Relaxed point defects in Tc6Ir3Co (P21/m)

Each is one defect in a periodic cell, named by the atoms that it adds and removes. Nearby atoms may have rearranged, and its site needn't be the most stable one. Unless it was free, the lattice is the bulk crystal's, which may come from another functional.

One Co vacancy (Co7Ir24Tc48, net moment 1.5 μB), relaxed in r2SCAN:
79
Lattice="5.4366 0 -9.4564 -13.5273 0 0.006 13.5273 8.6336 -0.006" pbc="T T T"
Tc 1.315 3.237 -8.711
Tc 4.123 3.238 -8.681
Tc 6.778 3.237 -8.695
Tc 4.123 7.554 -8.681
Tc 6.778 7.555 -8.695
Tc 14.843 7.555 -8.717
Tc -1.423 3.221 -8.637
Tc 9.591 3.232 -8.624
Tc 9.591 7.56 -8.624
Tc 12.104 7.571 -8.643
Ir -5.33 1.079 -7.881
Ir -0.022 1.079 -7.884
Ir 2.692 1.079 -7.899
Tc 5.456 1.079 -7.923
Ir -0.036 5.396 -7.881
Ir 2.689 5.396 -7.896
Tc 5.45 5.396 -7.92
Ir 8.203 5.396 -7.882
Co 10.851 5.396 -7.85
Co -2.703 3.25 -6.301
Ir -0.043 3.23 -6.309
Tc 2.706 3.239 -6.266
Ir 5.464 3.239 -6.288
Ir 8.18 3.229 -6.309
Co 10.825 7.542 -6.307
Tc 2.706 7.553 -6.266
Ir 5.464 7.553 -6.288
Ir 8.18 7.563 -6.309
Ir 13.484 7.562 -6.315
Tc -1.425 1.079 -5.564
Tc -6.696 1.079 -5.469
Tc -3.983 1.079 -5.522
Tc 1.381 1.079 -5.494
Tc 4.034 1.079 -5.502
Tc -1.411 5.396 -5.54
Tc 1.376 5.396 -5.493
Tc 4.033 5.396 -5.502
Tc 6.834 5.396 -5.477
Tc 9.539 5.396 -5.521
Tc -1.401 3.237 -3.981
Tc 1.404 3.237 -3.955
Tc 4.061 3.239 -3.963
Tc 1.404 7.555 -3.955
Tc 4.061 7.553 -3.963
Tc 12.126 7.555 -3.987
Tc -4.103 3.24 -3.922
Tc 6.846 3.242 -3.911
Tc 6.846 7.55 -3.911
Tc 9.424 7.552 -3.928
Ir -8.053 1.079 -3.153
Co -5.389 1.079 -3.15
Ir -0.035 1.079 -3.184
Tc 2.738 1.079 -3.181
Ir -2.738 5.396 -3.151
Ir -0.025 5.396 -3.169
Tc 2.73 5.396 -3.193
Ir 5.472 5.396 -3.154
Ir -2.742 1.079 -3.144
Co 8.134 5.396 -3.142
Co -5.416 3.244 -1.586
Ir -2.752 3.24 -1.571
Ir 2.745 3.238 -1.561
Ir 5.462 3.239 -1.577
Co 8.112 7.548 -1.592
Ir 2.745 7.554 -1.561
Ir 5.462 7.553 -1.577
Ir 10.775 7.552 -1.577
Tc -0.012 3.238 -1.538
Tc -0.012 7.554 -1.538
Tc -6.692 1.079 -0.813
Tc -4.13 1.079 -0.822
Tc -1.338 1.079 -0.769
Tc 1.315 1.079 -0.781
Tc -4.131 5.396 -0.815
Tc -1.337 5.396 -0.762
Tc 1.32 5.396 -0.771
Tc 6.818 5.396 -0.791
Tc -9.398 1.079 -0.733
Tc 4.118 5.396 -0.739
